Relaxed structures from a DFT study of Ga on Si's site at the C core of the basal 90° Shockley partial in SiC (P63mc)

They can include metastable forms and reference structures, such as a clean host or a free molecule. Learned potentials proposed many of the starting structures, and made any amorphous part.

The defect in the dipole's cell (C448GaSi447, charge -1), relaxed in r2SCAN:
896
Lattice="19.5527 -20.1928 -1.5565 17.7566 20.1928 1.5522 0 0 12.3107" pbc="T T T"
C 8.889 -5.506 -0.064
C 17.576 -17.965 -0.014
Si 19.368 -17.342 -0.009
C 19.453 -15.449 -0.011
Si 15.939 -14.795 -0.011
Si 21.244 -14.824 -0.012
C 15.97 -12.905 -0.012
C 21.283 -12.921 -0.014
Si 14.206 -12.275 -0.012
Si 19.513 -12.288 -0.012
Si 24.854 -12.311 -0.02
C 14.204 -10.402 -0.013
C 19.52 -10.395 -0.012
C 24.865 -10.397 -0.014
Si 12.429 -9.79 -0.014
Si 17.742 -9.765 -0.011
Si 23.084 -9.756 -0.012
Si 28.434 -9.759 -0.016
C 12.412 -7.918 -0.019
C 17.72 -7.873 -0.01
C 23.075 -7.844 -0.009
C 28.442 -7.828 -0.009
Si 8.883 -7.353 -0.035
Si 14.17 -7.281 -0.012
Si 19.489 -7.24 -0.009
Si 24.858 -7.198 -0.008
Si 30.235 -7.205 -0.017
C 14.13 -5.407 -0.009
C 19.436 -5.351 -0.008
C 24.829 -5.285 -0.003
C 30.261 -5.286 -0.021
Si 10.644 -4.885 -0.02
Si 5.408 -4.813 -0.021
Si 15.874 -4.748 -0.006
Si 21.201 -4.706 -0.009
Si 32.081 -4.688 -0.012
Si 26.618 -4.617 0.031
C 10.653 -3.057 -0.01
C 5.487 -2.93 -0.018
C 15.776 -2.86 0.001
C 21.087 -2.811 -0.011
C 32.163 -2.782 -0.017
Si 13.99 -2.253 0.004
Si 3.788 -2.239 0.011
Si 19.266 -2.197 -0.005
Si 24.641 -2.115 0.012
Si 30.375 -2.107 -0.029
C 13.793 -0.375 0.031
C 19.059 -0.313 -0.002
C 36.009 -0.303 -0.006
C 26.564 -2.683 0.092
C 4.046 -0.348 0.071
Si 5.925 0.244 0.12
Si 11.999 0.234 0.086
Si 27.17 0.537 0.371
Si 9.408 0.207 1.197
C 8.071 -3.029 1.361
Si 25.079 0.535 1.404
C 8.97 2.095 1.409
C 20.226 -17.98 1.533
Si 22.036 -17.362 1.537
C 22.118 -15.465 1.529
C 16.805 -15.432 1.527
Si 23.921 -14.852 1.521
Si 18.584 -14.808 1.526
C 13.326 -12.883 1.528
C 18.622 -12.912 1.526
C 23.952 -12.938 1.521
Si 16.857 -12.281 1.526
Si 22.179 -12.296 1.525
C 11.549 -10.411 1.526
C 16.859 -10.398 1.527
C 22.19 -10.394 1.527
C 27.54 -10.407 1.522
Si 9.773 -9.807 1.523
Si 15.084 -9.776 1.527
Si 20.409 -9.762 1.528
Si 25.761 -9.755 1.524
C 9.765 -7.944 1.511
C 15.063 -7.894 1.526
C 20.391 -7.862 1.529
C 25.762 -7.831 1.529
Si 11.529 -7.324 1.525
Si 16.824 -7.256 1.529
Si 22.167 -7.225 1.529
Si 27.549 -7.187 1.534
C 6.257 -5.458 1.515
C 11.508 -5.466 1.529
C 16.773 -5.372 1.532
C 22.119 -5.33 1.531
C 27.557 -5.266 1.547
Si 8.03 -4.876 1.456
Si 13.241 -4.786 1.53
Si 18.526 -4.725 1.532
Si 23.892 -4.676 1.534
Si 29.384 -4.655 1.532
C 2.886 -2.872 1.542
C 13.167 -2.899 1.542
C 18.414 -2.833 1.535
C 23.776 -2.781 1.536
C 29.454 -2.757 1.533
Si 6.373 -2.358 1.525
Si 11.393 -2.311 1.527
Si 16.61 -2.216 1.542
Si 21.938 -2.175 1.533
Si 33.117 -2.173 1.527
C 21.695 -0.293 1.531
C 33.359 -0.28 1.5
Si 19.894 0.328 1.54
Si 35.161 0.336 1.524
Si 29.926 0.395 1.524
C 19.729 2.221 1.542
Si 10.772 2.748 1.513
Si 5.174 2.795 1.545
Si 21.47 2.865 1.54
Si 31.857 2.894 1.543
C 5.247 4.698 1.536
C 10.69 4.66 1.528
C 16.073 4.714 1.543
C 21.399 4.75 1.545
C 31.921 4.78 1.543
Si 7.061 5.304 1.504
Si 12.469 5.313 1.534
Si 17.839 5.355 1.543
Si 28.426 5.458 1.548
C 7.076 7.231 1.527
C 12.444 7.231 1.539
C 17.801 7.252 1.543
C 23.12 7.282 1.547
C 28.426 7.322 1.542
Si 10.654 7.859 1.538
Si 16.013 7.869 1.543
Si 21.342 7.887 1.544
Si 26.651 7.915 1.548
C 10.66 9.78 1.544
C 16.008 9.766 1.544
C 21.33 9.765 1.542
C 26.644 9.775 1.538
Si 14.23 10.404 1.544
Si 19.558 10.396 1.543
Si 24.868 10.383 1.54
C 24.866 12.249 1.535
C 14.253 12.312 1.547
C 19.572 12.286 1.544
Si 16.041 12.93 1.547
Si 21.347 12.898 1.542
C 16.096 14.825 1.549
C 21.388 14.779 1.543
Si 17.892 15.45 1.549
Si 27.661 -2.092 1.607
C 11.152 -0.435 1.598
C 1.34 -0.317 1.551
C 16.398 -0.332 1.56
Si 3.149 0.303 1.568
Si 14.575 0.288 1.583
C 3.343 2.194 1.553
C 14.407 2.18 1.56
C 30.083 2.288 1.558
C 24.912 2.386 1.551
Si 16.163 2.822 1.551
Si 26.663 2.991 1.602
C 26.666 4.846 1.573
Si 23.148 5.404 1.551
C 18.003 17.346 1.555
Si 16.256 17.995 1.552
C 28.156 -0.239 1.738
C 6.742 -0.524 1.756
C 8.276 -0.527 2.469
Si 8.808 -2.356 2.904
Si 8.883 -7.34 3.045
C 8.877 -5.482 3.019
Si 10.617 -4.832 3.05
Si 24.683 -2.119 3.044
C 24.412 -0.237 3.001
C 30.819 -0.248 3.015
Si 22.555 0.36 3.049
Si 7.949 2.717 2.965
C 7.955 4.642 3.025
C 17.571 -17.964 3.065
Si 19.363 -17.341 3.068
C 19.45 -15.447 3.066
Si 15.949 -14.782 3.067
Si 21.241 -14.822 3.065
C 15.977 -12.897 3.067
C 21.281 -12.919 3.064
Si 14.209 -12.277 3.068
Si 19.511 -12.287 3.066
Si 24.857 -12.313 3.057
C 14.207 -10.405 3.066
C 19.519 -10.395 3.067
C 24.867 -10.398 3.063
Si 12.432 -9.795 3.064
Si 17.741 -9.766 3.067
Si 23.085 -9.757 3.065
Si 28.434 -9.761 3.064
C 12.418 -7.928 3.059
C 17.719 -7.874 3.068
C 23.076 -7.845 3.068
C 28.442 -7.829 3.074
Si 14.173 -7.283 3.063
Si 19.488 -7.241 3.068
Si 24.859 -7.2 3.068
Si 30.235 -7.204 3.075
C 14.133 -5.408 3.064
C 19.435 -5.352 3.071
C 24.832 -5.288 3.069
C 30.262 -5.287 3.084
Si 5.41 -4.818 3.064
Si 15.873 -4.745 3.071
Si 21.199 -4.708 3.07
Si 32.088 -4.696 3.074
Si 26.622 -4.62 3.076
C 5.495 -2.941 3.072
C 10.573 -2.943 3.058
C 15.771 -2.854 3.078
C 21.081 -2.816 3.071
C 32.182 -2.801 3.078
C 26.572 -2.687 3.079
Si 3.785 -2.247 3.08
Si 13.977 -2.245 3.085
Si 19.263 -2.199 3.074
Si 30.412 -2.111 3.07
C 13.702 -0.366 3.14
C 3.97 -0.35 3.109
C 19.05 -0.315 3.074
C 35.998 -0.302 3.075
Si 5.767 0.241 3.145
Si 0.502 0.321 3.093
Si 17.249 0.312 3.087
Si 32.563 0.361 3.052
C 6.065 2.131 3.066
C 11.664 2.119 3.099
C 17.082 2.205 3.086
C 22.358 2.247 3.081
C 32.709 2.256 3.076
C 27.527 2.377 3.148
Si 13.456 2.778 3.09
Si 18.83 2.844 3.081
Si 24.072 2.929 3.101
Si 34.483 2.871 3.076
Si 29.277 2.999 3.093
C 13.379 4.681 3.08
C 18.745 4.731 3.081
C 24.032 4.801 3.101
C 29.3 4.851 3.083
Si 9.764 5.275 3.06
Si 15.157 5.333 3.081
Si 20.502 5.374 3.083
Si 25.783 5.445 3.107
Si 31.07 5.436 3.081
C 9.759 7.21 3.075
C 15.123 7.239 3.082
C 20.465 7.263 3.083
C 25.771 7.31 3.091
Si 7.979 7.861 3.068
Si 13.332 7.859 3.08
Si 18.684 7.878 3.082
Si 23.994 7.903 3.086
Si 29.311 7.919 3.082
C 13.333 9.769 3.083
C 18.673 9.765 3.082
C 23.984 9.769 3.08
Si 11.554 10.421 3.082
Si 16.899 10.399 3.082
Si 22.212 10.39 3.081
C 11.57 12.347 3.085
C 16.92 12.298 3.084
C 22.217 12.27 3.08
Si 18.7 12.918 3.084
Si 23.991 12.868 3.073
Si 13.367 12.952 3.084
C 18.753 14.808 3.086
C 13.412 14.853 3.085
Si 20.539 15.427 3.084
Si 15.222 15.468 3.087
C 15.328 17.366 3.088
Si 18.911 17.979 3.095
Si 11.817 0.22 3.188
Si 27.876 0.564 3.443
Si 8.341 0.215 4.292
C 8.056 -3.009 4.495
Si 29.969 0.54 4.472
C 8.795 2.081 4.502
C 20.224 -17.978 4.605
Si 22.032 -17.359 4.607
C 22.116 -15.463 4.602
C 16.803 -15.434 4.606
Si 18.583 -14.809 4.606
Si 23.92 -14.849 4.596
C 13.323 -12.89 4.607
C 18.622 -12.913 4.605
C 23.952 -12.937 4.596
Si 16.857 -12.281 4.606
Si 22.179 -12.295 4.602
C 11.55 -10.411 4.603
C 16.859 -10.398 4.606
C 22.19 -10.394 4.604
C 27.539 -10.408 4.599
Si 9.773 -9.809 4.598
Si 15.084 -9.774 4.605
Si 20.409 -9.761 4.605
Si 25.762 -9.754 4.603
C 9.766 -7.947 4.584
C 15.062 -7.891 4.604
C 20.393 -7.86 4.607
C 25.761 -7.829 4.608
Si 11.528 -7.323 4.589
Si 16.823 -7.255 4.606
Si 22.17 -7.223 4.607
Si 27.545 -7.178 4.613
C 6.257 -5.464 4.597
C 11.507 -5.462 4.582
C 16.771 -5.371 4.609
C 22.125 -5.325 4.608
C 27.534 -5.242 4.625
Si 8.021 -4.868 4.556
Si 13.247 -4.797 4.604
Si 18.525 -4.725 4.61
Si 23.903 -4.668 4.607
Si 29.339 -4.604 4.609
C 2.89 -2.866 4.62
C 13.181 -2.919 4.613
C 18.412 -2.834 4.613
C 23.81 -2.766 4.599
C 29.337 -2.629 4.605
Si 11.413 -2.365 4.626
Si 6.377 -2.298 4.608
Si 16.61 -2.215 4.617
Si 21.95 -2.172 4.603
Si 33.128 -2.174 4.609
C 1.357 -0.317 4.64
C 16.408 -0.331 4.624
C 21.696 -0.293 4.58
C 33.359 -0.281 4.607
Si 14.594 0.288 4.641
Si 19.894 0.328 4.602
Si 35.158 0.338 4.617
Si 25.119 0.387 4.6
C 3.364 2.189 4.633
C 14.404 2.18 4.624
C 19.728 2.22 4.617
C 24.96 2.285 4.633
C 30.141 2.391 4.621
Si 10.689 2.682 4.601
Si 5.204 2.781 4.626
Si 16.165 2.823 4.621
Si 21.466 2.865 4.617
Si 31.891 2.937 4.617
C 10.655 4.62 4.61
C 5.255 4.688 4.614
C 16.075 4.714 4.62
C 21.396 4.751 4.621
C 26.664 4.833 4.649
C 31.94 4.809 4.619
Si 7.067 5.292 4.587
Si 12.453 5.292 4.616
Si 17.841 5.356 4.62
Si 23.142 5.416 4.627
Si 28.426 5.447 4.631
C 7.08 7.223 4.604
C 12.437 7.216 4.618
C 17.801 7.252 4.621
C 23.116 7.29 4.624
C 28.427 7.315 4.623
Si 10.653 7.852 4.614
Si 16.013 7.869 4.62
Si 21.34 7.89 4.622
Si 26.652 7.914 4.626
C 10.659 9.775 4.618
C 16.008 9.766 4.621
C 21.328 9.767 4.62
C 26.644 9.773 4.616
Si 14.23 10.404 4.621
Si 19.557 10.396 4.621
Si 24.869 10.384 4.617
C 14.252 12.313 4.623
C 19.572 12.286 4.622
C 24.867 12.253 4.612
Si 16.041 12.93 4.623
Si 21.347 12.898 4.62
C 16.096 14.826 4.625
C 21.389 14.778 4.621
Si 17.892 15.451 4.626
C 18.002 17.349 4.632
Si 16.253 17.995 4.629
Si 27.38 -2.064 4.674
C 6.592 -0.403 4.687
Si 3.179 0.298 4.666
Si 26.669 2.973 4.676
C 11.024 -0.538 4.836
C 26.894 -0.232 4.799
C 9.481 -0.558 5.512
Si 8.974 -2.385 5.97
C 17.576 -17.965 6.141
Si 19.368 -17.342 6.145
C 19.453 -15.449 6.144
Si 15.939 -14.795 6.144
Si 21.244 -14.824 6.143
C 15.97 -12.905 6.144
C 21.283 -12.92 6.142
Si 14.206 -12.275 6.144
Si 19.513 -12.288 6.143
Si 24.854 -12.311 6.135
C 14.204 -10.402 6.143
C 19.52 -10.395 6.144
C 24.865 -10.397 6.141
Si 12.429 -9.79 6.142
Si 17.742 -9.765 6.144
Si 23.084 -9.756 6.143
Si 28.434 -9.759 6.139
C 12.412 -7.918 6.137
C 17.72 -7.873 6.145
C 23.075 -7.844 6.146
C 28.442 -7.828 6.146
Si 8.883 -7.354 6.12
Si 14.17 -7.282 6.143
Si 19.489 -7.24 6.146
Si 24.858 -7.198 6.147
Si 30.235 -7.205 6.138
C 8.889 -5.507 6.092
C 14.13 -5.407 6.147
C 19.436 -5.351 6.148
C 30.261 -5.286 6.134
Si 10.644 -4.888 6.136
Si 5.409 -4.812 6.134
Si 15.873 -4.747 6.149
Si 21.201 -4.706 6.146
Si 32.081 -4.688 6.144
C 10.651 -3.061 6.146
C 5.489 -2.928 6.135
C 21.087 -2.811 6.144
C 32.163 -2.782 6.139
Si 19.266 -2.197 6.15
Si 30.375 -2.107 6.126
C 24.235 -0.261 6.104
C 36.009 -0.303 6.149
C 30.641 -0.215 6.079
Si 22.491 0.351 6.13
Si 32.496 0.371 6.124
C 11.689 2.121 6.131
Si 7.958 2.72 6.095
C 7.958 4.645 6.126
Si 9.764 5.279 6.149
Si 7.979 7.861 6.146
C 24.829 -5.285 6.152
Si 26.619 -4.618 6.186
C 15.773 -2.857 6.156
C 26.564 -2.683 6.247
Si 13.986 -2.251 6.16
Si 3.79 -2.238 6.165
Si 24.642 -2.116 6.167
C 13.785 -0.366 6.184
C 4.051 -0.346 6.225
C 19.06 -0.313 6.152
Si 11.986 0.23 6.227
Si 0.497 0.323 6.166
Si 17.243 0.312 6.166
C 6.095 2.141 6.182
C 17.078 2.204 6.16
C 22.349 2.246 6.152
C 32.697 2.257 6.155
C 27.515 2.354 6.227
Si 13.467 2.791 6.155
Si 18.83 2.841 6.158
Si 24.067 2.934 6.155
Si 29.268 2.947 6.176
Si 34.48 2.868 6.158
C 13.384 4.688 6.156
C 18.745 4.729 6.159
C 24.03 4.803 6.159
C 29.294 4.82 6.169
Si 15.16 5.336 6.158
Si 20.502 5.373 6.161
Si 25.783 5.442 6.181
Si 31.064 5.425 6.16
C 9.759 7.212 6.151
C 15.125 7.241 6.158
C 20.465 7.262 6.161
C 25.77 7.309 6.167
Si 13.333 7.858 6.157
Si 18.684 7.878 6.16
Si 23.994 7.903 6.163
Si 29.311 7.92 6.16
C 13.335 9.767 6.157
C 18.673 9.765 6.16
C 23.984 9.769 6.157
Si 11.556 10.416 6.158
Si 16.899 10.399 6.16
Si 22.211 10.39 6.158
C 11.575 12.336 6.162
C 16.919 12.299 6.162
C 22.217 12.269 6.158
Si 13.37 12.95 6.163
Si 18.7 12.918 6.161
Si 23.991 12.865 6.153
C 13.418 14.85 6.167
C 18.754 14.809 6.164
Si 20.54 15.43 6.163
Si 15.225 15.466 6.166
C 15.334 17.365 6.169
Si 18.913 17.98 6.174
Si 5.933 0.244 6.278
Si 27.17 0.537 6.526
Si 9.404 0.205 7.364
C 8.07 -3.031 7.517
Si 8.03 -4.877 7.612
Si 25.079 0.534 7.56
C 8.968 2.094 7.572
C 20.226 -17.98 7.687
Si 22.036 -17.363 7.69
C 22.117 -15.466 7.683
C 16.805 -15.432 7.682
Si 23.921 -14.852 7.676
Si 18.584 -14.808 7.682
C 13.326 -12.883 7.683
C 18.623 -12.912 7.682
C 23.953 -12.938 7.676
Si 16.857 -12.281 7.682
Si 22.18 -12.296 7.68
C 11.549 -10.411 7.682
C 16.86 -10.398 7.682
C 22.19 -10.394 7.682
C 27.537 -10.401 7.677
Si 9.773 -9.807 7.679
Si 15.084 -9.776 7.682
Si 20.409 -9.762 7.683
Si 25.76 -9.752 7.68
C 9.765 -7.944 7.666
C 15.063 -7.894 7.681
C 20.391 -7.862 7.685
C 25.761 -7.829 7.685
Si 11.529 -7.324 7.681
Si 16.824 -7.256 7.684
Si 22.167 -7.225 7.685
Si 27.549 -7.187 7.69
C 6.256 -5.458 7.67
C 11.508 -5.465 7.685
C 16.773 -5.372 7.687
C 22.119 -5.33 7.687
C 27.557 -5.266 7.702
Si 13.241 -4.785 7.685
Si 18.526 -4.725 7.687
Si 23.892 -4.675 7.689
Si 29.385 -4.655 7.688
C 2.886 -2.872 7.695
C 13.167 -2.899 7.697
C 18.414 -2.833 7.689
C 23.776 -2.781 7.691
C 29.454 -2.757 7.688
Si 6.372 -2.359 7.681
Si 11.393 -2.311 7.681
Si 16.61 -2.215 7.697
Si 21.938 -2.175 7.688
Si 33.117 -2.173 7.682
C 11.152 -0.434 7.744
C 1.34 -0.317 7.705
C 16.397 -0.332 7.712
C 21.695 -0.293 7.686
C 33.359 -0.28 7.655
Si 3.148 0.303 7.721
Si 14.573 0.288 7.739
Si 19.894 0.329 7.696
Si 35.16 0.336 7.679
Si 29.926 0.395 7.68
C 3.34 2.194 7.701
C 14.404 2.18 7.698
C 19.729 2.221 7.697
C 30.083 2.288 7.714
C 24.913 2.386 7.707
Si 10.771 2.747 7.678
Si 5.17 2.796 7.694
Si 16.161 2.822 7.697
Si 21.47 2.865 7.695
Si 31.857 2.894 7.699
C 5.245 4.698 7.688
C 10.689 4.66 7.688
C 16.072 4.714 7.698
C 21.399 4.75 7.7
C 26.666 4.846 7.729
C 31.921 4.78 7.698
Si 7.06 5.305 7.667
Si 12.468 5.313 7.699
Si 17.838 5.355 7.698
Si 23.148 5.404 7.706
Si 28.426 5.458 7.703
C 7.076 7.232 7.681
C 12.444 7.231 7.697
C 17.801 7.252 7.698
C 23.12 7.282 7.702
C 28.427 7.322 7.698
Si 10.653 7.859 7.692
Si 16.013 7.869 7.698
Si 21.342 7.887 7.7
Si 26.651 7.915 7.703
C 10.66 9.78 7.695
C 16.008 9.766 7.698
C 21.33 9.765 7.698
C 26.644 9.775 7.694
Si 14.23 10.404 7.698
Si 19.558 10.396 7.699
Si 24.868 10.383 7.695
C 24.866 12.249 7.69
C 14.253 12.312 7.701
C 19.572 12.287 7.699
Si 16.041 12.93 7.701
Si 21.348 12.899 7.697
C 16.096 14.825 7.704
C 21.389 14.78 7.698
Si 17.892 15.45 7.704
C 18.003 17.346 7.71
Si 16.256 17.995 7.707
Si 27.661 -2.092 7.763
Si 26.663 2.991 7.758
C 6.739 -0.525 7.912
C 28.156 -0.239 7.893
C 8.271 -0.531 8.629
Si 8.806 -2.354 9.061
Si 7.919 2.711 9.131
C 17.572 -17.964 9.221
Si 19.365 -17.341 9.224
C 19.451 -15.448 9.222
Si 15.95 -14.782 9.222
Si 21.242 -14.823 9.221
C 15.977 -12.897 9.222
C 21.281 -12.92 9.219
Si 14.209 -12.277 9.223
Si 19.512 -12.288 9.221
Si 24.858 -12.312 9.213
C 14.207 -10.405 9.222
C 19.52 -10.396 9.222
C 24.866 -10.397 9.219
Si 12.432 -9.795 9.22
Si 17.741 -9.766 9.222
Si 23.085 -9.756 9.221
Si 28.433 -9.758 9.219
C 12.418 -7.928 9.215
C 17.719 -7.874 9.223
C 23.076 -7.844 9.223
C 28.442 -7.826 9.229
Si 8.883 -7.339 9.201
Si 14.173 -7.282 9.219
Si 19.488 -7.241 9.224
Si 24.858 -7.198 9.224
Si 30.235 -7.204 9.231
C 8.878 -5.481 9.175
C 14.133 -5.408 9.22
C 19.435 -5.352 9.226
C 24.831 -5.287 9.225
C 30.263 -5.286 9.239
Si 5.409 -4.819 9.219
Si 10.617 -4.829 9.206
Si 15.874 -4.746 9.226
Si 21.199 -4.708 9.225
Si 32.088 -4.696 9.229
Si 26.622 -4.62 9.231
C 5.492 -2.944 9.226
C 10.573 -2.938 9.213
C 15.773 -2.856 9.233
C 21.081 -2.816 9.226
C 32.182 -2.801 9.234
C 26.572 -2.687 9.234
Si 3.783 -2.248 9.235
Si 13.98 -2.246 9.241
Si 19.263 -2.198 9.229
Si 24.682 -2.119 9.2
Si 30.413 -2.111 9.225
C 19.049 -0.315 9.228
C 35.998 -0.302 9.23
C 24.411 -0.237 9.156
C 30.819 -0.248 9.17
Si 0.502 0.321 9.248
Si 17.247 0.312 9.241
Si 22.554 0.36 9.205
Si 32.563 0.361 9.207
C 6.037 2.131 9.21
C 11.722 2.09 9.162
C 17.076 2.205 9.237
C 22.357 2.247 9.237
C 32.709 2.255 9.232
Si 13.451 2.775 9.236
Si 18.826 2.843 9.235
Si 34.484 2.871 9.231
Si 29.277 2.999 9.248
C 7.954 4.643 9.182
C 13.38 4.684 9.237
C 18.744 4.731 9.236
C 29.3 4.851 9.238
Si 9.766 5.292 9.229
Si 15.153 5.333 9.238
Si 20.501 5.373 9.238
Si 31.07 5.436 9.237
C 9.753 7.229 9.221
C 15.125 7.241 9.237
C 20.465 7.262 9.238
C 25.771 7.31 9.246
Si 7.979 7.868 9.223
Si 13.335 7.865 9.238
Si 18.683 7.878 9.237
Si 23.994 7.903 9.241
Si 29.311 7.919 9.237
C 13.334 9.774 9.236
C 18.673 9.765 9.237
C 23.984 9.769 9.235
Si 11.554 10.421 9.236
Si 16.898 10.399 9.238
Si 22.211 10.39 9.236
C 11.569 12.348 9.24
C 16.919 12.298 9.239
C 22.217 12.269 9.235
Si 18.7 12.918 9.239
Si 23.991 12.868 9.229
Si 13.367 12.952 9.239
C 18.753 14.808 9.242
C 13.412 14.853 9.24
Si 20.539 15.427 9.239
Si 15.222 15.468 9.242
C 15.328 17.366 9.243
Si 18.91 17.979 9.249
C 3.964 -0.352 9.263
C 13.709 -0.373 9.293
Si 5.758 0.24 9.299
Si 11.83 0.233 9.329
C 27.527 2.377 9.304
Si 24.072 2.929 9.257
C 24.032 4.801 9.256
Si 25.783 5.444 9.262
Si 27.876 0.564 9.599
Si 8.317 0.216 10.455
Si 29.97 0.54 10.628
C 9.766 -7.946 10.739
Si 11.528 -7.322 10.745
C 11.507 -5.46 10.737
Si 8.02 -4.866 10.711
C 8.054 -3.008 10.651
C 21.695 -0.293 10.735
C 8.674 2.045 10.657
Si 7.069 5.292 10.743
C 20.225 -17.978 10.762
Si 22.034 -17.36 10.766
C 22.117 -15.464 10.758
C 16.803 -15.434 10.761
Si 23.921 -14.851 10.751
Si 18.584 -14.809 10.762
C 13.323 -12.89 10.762
C 18.622 -12.913 10.761
C 23.953 -12.937 10.752
Si 16.857 -12.281 10.762
Si 22.18 -12.296 10.757
C 11.55 -10.411 10.758
C 16.859 -10.398 10.762
C 22.19 -10.394 10.76
C 27.536 -10.402 10.755
Si 9.773 -9.808 10.754
Si 15.084 -9.774 10.76
Si 20.409 -9.761 10.761
Si 25.76 -9.752 10.758
C 15.062 -7.891 10.759
C 20.392 -7.86 10.762
C 25.76 -7.827 10.763
Si 16.823 -7.255 10.762
Si 22.17 -7.223 10.762
Si 27.544 -7.178 10.768
C 6.256 -5.464 10.752
C 16.772 -5.372 10.764
C 22.125 -5.325 10.764
C 27.534 -5.242 10.781
Si 13.247 -4.795 10.759
Si 18.525 -4.726 10.765
Si 23.903 -4.668 10.762
Si 29.339 -4.604 10.764
C 2.889 -2.867 10.776
C 13.183 -2.919 10.769
C 18.412 -2.834 10.768
C 23.81 -2.766 10.754
C 29.337 -2.629 10.761
Si 11.416 -2.354 10.782
Si 6.371 -2.301 10.763
Si 16.611 -2.216 10.773
Si 21.949 -2.172 10.758
Si 33.128 -2.174 10.764
Si 27.38 -2.064 10.829
C 6.575 -0.416 10.842
C 1.355 -0.318 10.796
C 16.409 -0.332 10.78
C 33.36 -0.281 10.762
Si 3.176 0.297 10.821
Si 14.593 0.288 10.797
Si 19.892 0.328 10.757
Si 35.158 0.337 10.772
Si 25.119 0.387 10.755
C 3.358 2.188 10.789
C 14.403 2.179 10.779
C 19.724 2.22 10.772
C 24.959 2.285 10.788
C 30.141 2.391 10.777
Ga 10.662 2.676 10.765
Si 5.196 2.779 10.781
Si 16.159 2.823 10.776
Si 21.463 2.865 10.773
Si 31.891 2.937 10.773
Si 26.669 2.973 10.831
C 5.254 4.687 10.77
C 10.657 4.734 10.765
C 16.075 4.715 10.775
C 21.396 4.751 10.776
C 26.664 4.833 10.804
C 31.94 4.809 10.774
Si 12.442 5.308 10.771
Si 17.839 5.355 10.775
Si 23.141 5.416 10.783
Si 28.426 5.447 10.787
C 7.081 7.226 10.759
C 12.447 7.235 10.773
C 17.802 7.252 10.776
C 23.116 7.29 10.78
C 28.426 7.315 10.779
Si 10.653 7.854 10.77
Si 16.014 7.869 10.775
Si 21.34 7.89 10.777
Si 26.652 7.914 10.782
C 10.658 9.779 10.774
C 16.008 9.767 10.776
C 21.328 9.767 10.775
C 26.644 9.773 10.771
Si 14.23 10.406 10.776
Si 19.557 10.396 10.776
Si 24.869 10.384 10.772
C 14.252 12.315 10.778
C 19.571 12.286 10.777
C 24.867 12.254 10.767
Si 16.041 12.931 10.778
Si 21.346 12.897 10.775
C 16.096 14.826 10.78
C 21.388 14.777 10.776
Si 17.892 15.451 10.781
C 18.002 17.349 10.787
Si 16.253 17.995 10.784
C 11.033 -0.528 10.994
C 26.894 -0.232 10.954
C 9.482 -0.554 11.665
Si 8.976 -2.381 12.123
C 30.641 -0.215 12.235
Si 7.941 2.712 12.236
C 24.234 -0.261 12.259
Si 0.497 0.323 12.322
Si 17.242 0.312 12.321
Si 22.49 0.351 12.285
Si 32.496 0.371 12.28
C 6.077 2.14 12.346
C 17.074 2.204 12.318
C 22.348 2.246 12.307
C 32.697 2.257 12.31
Si 13.469 2.787 12.322
Si 18.826 2.841 12.314
Si 24.066 2.934 12.31
Si 29.268 2.947 12.331
Si 34.48 2.868 12.313
C 7.959 4.645 12.279
C 13.385 4.691 12.31
C 18.744 4.729 12.315
C 24.029 4.802 12.314
C 29.294 4.82 12.324
Si 9.766 5.297 12.29
Si 15.156 5.336 12.311
Si 20.501 5.372 12.316
Si 25.783 5.442 12.336
Si 31.063 5.425 12.315
C 9.754 7.231 12.317
C 15.127 7.242 12.314
C 20.465 7.262 12.316
C 25.77 7.309 12.323
Si 7.979 7.868 12.303
Si 13.336 7.864 12.31
Si 18.683 7.877 12.315
Si 23.994 7.903 12.318
Si 29.311 7.92 12.315
C 13.336 9.772 12.315
C 18.673 9.765 12.315
C 23.984 9.769 12.312
Si 11.556 10.416 12.314
Si 16.898 10.399 12.316
Si 22.211 10.39 12.314
C 11.575 12.336 12.318
C 16.919 12.299 12.317
C 22.217 12.269 12.313
Si 13.37 12.949 12.319
Si 18.7 12.918 12.317
Si 23.991 12.866 12.308
C 13.418 14.85 12.323
C 18.753 14.809 12.319
Si 20.539 15.43 12.318
Si 15.225 15.466 12.321
C 15.334 17.365 12.324
Si 18.912 17.98 12.329
C 11.754 2.09 12.384
C 27.515 2.354 12.382
